Relaxed structures: P4/nmm SmSF(001) on I41/a SrMoO4(001)

2 cells of SmSF(001) on 1 of SrMoO4(001), with [1-10] along [100]; the film is strained by −1.4% and −1.4% in the plane and +1.5% along its normal. The learned potential PET-MAD placed the film on the substrate, for up to three pairs of terminations. DFT then relaxed up to 6 Å on each side of the interface, with the rest of the substrate held and the rest of the film rigid, and the same atoms of each slab alone.

The interface (12 F, 7 Mo, 28 O, 12 S, 12 Sm and 7 Sr atoms), relaxed in r2SCAN+rVV10:
78
Lattice="5.3917 0 0 0 5.3917 0 0 0 53.76" pbc="T T F"
O 4.553 1.185 6.953
O 0.833 4.214 6.95
Mo 5.388 0.002 7.939
Sr 2.691 2.696 7.92
O 1.288 0.849 8.861
O 4.1 4.542 8.859
O 4.12 1.903 9.878
O 1.27 3.488 9.879
Sr 2.694 0 10.846
Mo 5.391 2.695 10.837
O 0.76 1.437 11.825
O 4.63 3.954 11.825
O 3.457 1.424 12.847
O 1.934 3.968 12.847
Sr 0 0 13.827
Mo 2.696 2.696 13.827
O 1.424 1.934 14.807
O 3.968 3.457 14.807
O 3.968 0.761 15.82
O 1.424 4.63 15.82
Mo 2.696 0 16.8
Sr 0 2.696 16.8
O 1.934 1.272 17.78
O 3.457 4.12 17.78
O 4.63 1.272 18.793
O 0.761 4.12 18.793
Mo 0 0 19.773
Sr 2.696 2.696 19.773
O 1.272 0.761 20.753
O 4.12 4.63 20.753
O 4.116 1.936 21.761
O 1.277 3.455 21.761
Mo 0.001 2.695 22.732
Sr 2.697 5.391 22.757
O 0.76 1.401 23.68
O 4.635 3.989 23.68
O 3.524 1.538 24.779
O 1.873 3.851 24.781
Sr 0.002 5.39 25.641
Mo 2.699 2.694 25.836
O 1.497 1.659 26.682
O 3.906 3.723 26.682
S 4.085 1.252 28.19
S 1.319 4.13 28.189
Sm 1.366 1.369 29.092
Sm 4.039 4.012 29.092
F 2.703 2.69 30.646
F 0.007 2.69 30.656
F 0.007 5.386 30.68
F 2.703 5.386 30.673
Sm 4.054 1.336 32.235
Sm 1.352 4.044 32.235
S 1.355 1.342 33.115
S 4.051 4.038 33.115
S 4.051 1.341 35.153
S 1.355 4.037 35.153
Sm 1.355 1.34 36.035
Sm 4.051 4.036 36.035
F 0.006 2.688 37.611
F 2.703 2.688 37.61
F 0.007 5.384 37.61
F 2.702 5.384 37.611
Sm 4.051 1.341 39.186
Sm 1.355 4.037 39.186
S 1.355 1.342 40.069
S 4.051 4.038 40.069
S 4.051 1.341 42.107
S 1.355 4.037 42.107
Sm 1.354 1.34 42.929
Sm 4.05 4.036 42.929
F 0.01 2.69 44.472
F 2.709 2.693 44.471
F 0.013 5.389 44.471
F 2.706 5.386 44.472
Sm 4.057 1.345 45.995
Sm 1.361 4.041 45.995
S 1.362 1.347 46.946
S 4.057 4.043 46.946

The strained slab of P4/nmm SmSF(001) alone (12 F, 12 S and 12 Sm atoms), relaxed in r2SCAN+rVV10:
36
Lattice="5.3917 0 0 0 5.3917 0 0 0 32" pbc="T T F"
S 4.054 1.335 6.517
S 1.359 4.031 6.517
Sm 1.359 1.335 7.492
Sm 4.054 4.031 7.491
F 0.01 2.683 9.059
F 2.706 2.683 9.059
F 0.01 5.379 9.059
F 2.706 5.378 9.059
Sm 4.054 1.335 10.628
Sm 1.358 4.03 10.628
S 1.358 1.335 11.506
S 4.054 4.03 11.506
S 4.053 1.334 13.544
S 1.357 4.03 13.544
Sm 1.358 1.333 14.427
Sm 4.054 4.029 14.427
F 0.009 2.681 16.003
F 2.705 2.681 16.002
F 0.01 5.377 16.002
F 2.705 5.377 16.003
Sm 4.054 1.334 17.578
Sm 1.358 4.03 17.578
S 1.358 1.335 18.46
S 4.054 4.03 18.46
S 4.053 1.334 20.498
S 1.357 4.03 20.498
Sm 1.357 1.333 21.32
Sm 4.052 4.029 21.32
F 0.013 2.683 22.863
F 2.712 2.686 22.862
F 0.016 5.381 22.862
F 2.709 5.379 22.863
Sm 4.06 1.337 24.386
Sm 1.364 4.033 24.386
S 1.364 1.34 25.337
S 4.06 4.036 25.337
